Relaxed surfaces of AgRhTe4 (P2/m)

Miller indices refer to the conventional cell with roughly a = 5.2 Å, b = 4.1 Å, c = 7.5 Å, beta = 90.0°. A slab's termination, or an adsorbate's site, needn't be the most stable one. Unless it was free, the lattice is the bulk crystal's, which may come from another functional.

A (100) slab (3 Ag, 3 Rh and 12 Te atoms), relaxed in r2SCAN+rVV10:
18
Lattice="4.0688 0 0 0 7.4043 0 0 0 27.785" pbc="T T F"
Te 0 4.223 7.106
Te 2.034 1.367 7.28
Ag 0 7.261 8.351
Rh 2.034 3.581 8.733
Te 2.034 6.009 9.67
Te 0 2.733 10.193
Te 0 4.501 12.417
Te 2.034 1.235 12.654
Rh 2.034 3.591 13.892
Ag 0 7.293 13.892
Te 2.034 5.947 15.131
Te 0 2.681 15.368
Te 0 4.449 17.592
Te 2.034 1.173 18.115
Rh 2.034 3.601 19.052
Ag 0 7.325 19.434
Te 2.034 5.815 20.505
Te 0 2.959 20.679

A (101) slab (8 Ag, 8 Rh and 32 Te atoms), relaxed in r2SCAN+rVV10:
48
Lattice="8.1377 0 0 0 8.9712 0 0 0 31.6464" pbc="T T F"
Te 6.103 0.383 7.544
Te 2.034 8.915 7.798
Te 0.089 3.147 8.872
Te 3.98 3.147 8.872
Ag 4.158 8.911 9.421
Ag 8.049 8.911 9.421
Rh 6.103 2.013 9.664
Te 4.089 5.805 9.758
Te 8.117 5.805 9.758
Te 2.034 8.552 11.073
Te 6.103 8.705 11.354
Rh 2.034 5.963 11.474
Rh 6.103 6.001 11.481
Te 2.034 3.308 11.77
Te 6.103 3.393 11.853
Te 0.006 6.067 13.217
Te 4.063 6.067 13.217
Ag 0.012 2.934 13.63
Ag 4.057 2.934 13.63
Te 0.021 8.803 14.103
Te 4.048 8.803 14.103
Te 2.034 2.589 15.43
Te 6.103 2.57 15.469
Rh 2.034 8.918 15.84
Rh 6.103 8.908 15.807
Te 2.034 6.286 16.177
Te 6.103 6.266 16.216
Te 4.09 0.053 17.543
Te 8.117 0.053 17.543
Ag 4.081 5.921 18.016
Ag 8.126 5.921 18.016
Te 4.075 2.789 18.429
Te 8.132 2.789 18.429
Te 2.034 5.462 19.793
Te 6.103 5.547 19.877
Rh 2.034 2.854 20.165
Rh 6.103 2.892 20.172
Te 2.034 0.15 20.293
Te 6.103 0.303 20.574
Te 0.02 3.051 21.889
Te 4.049 3.051 21.889
Rh 2.034 6.842 21.982
Ag 0.089 8.916 22.226
Ag 3.98 8.916 22.226
Te 4.158 5.708 22.775
Te 8.048 5.708 22.775
Te 6.103 8.911 23.848
Te 2.034 8.472 24.103

A (111) slab (5 Ag, 5 Rh and 20 Te atoms), relaxed in r2SCAN+rVV10:
30
Lattice="6.6225 0 0 2.624 8.0308 0 0 0 26.8257" pbc="T T F"
Te 4.694 2.981 7.308
Ag 2.623 1.321 7.622
Te 6.167 6.429 7.604
Te 2.976 7.87 7.641
Te 1.456 4.233 7.82
Rh 3.819 5.366 7.802
Te 3.715 5.16 10.332
Ag 6.627 0.099 10.377
Te 2.257 1.617 10.409
Rh 1.34 4.066 10.499
Te 7.003 6.572 10.556
Te 5.549 2.977 10.74
Te 6.333 0.281 13.171
Te 7.815 3.882 13.205
Rh 5.435 2.771 13.413
Ag 6.747 6.786 13.413
Te 3.054 1.66 13.621
Te 4.536 5.26 13.655
Te 5.321 2.565 16.086
Rh 2.906 1.476 16.327
Te 6.49 7.001 16.27
Te 1.99 3.924 16.416
Ag 4.243 5.443 16.449
Te 0.532 0.381 16.494
Rh 0.428 0.176 19.024
Te 2.791 1.309 19.006
Ag 1.624 4.22 19.203
Te 3.895 5.702 19.184
Te 7.327 7.144 19.221
Te 6.176 2.56 19.518
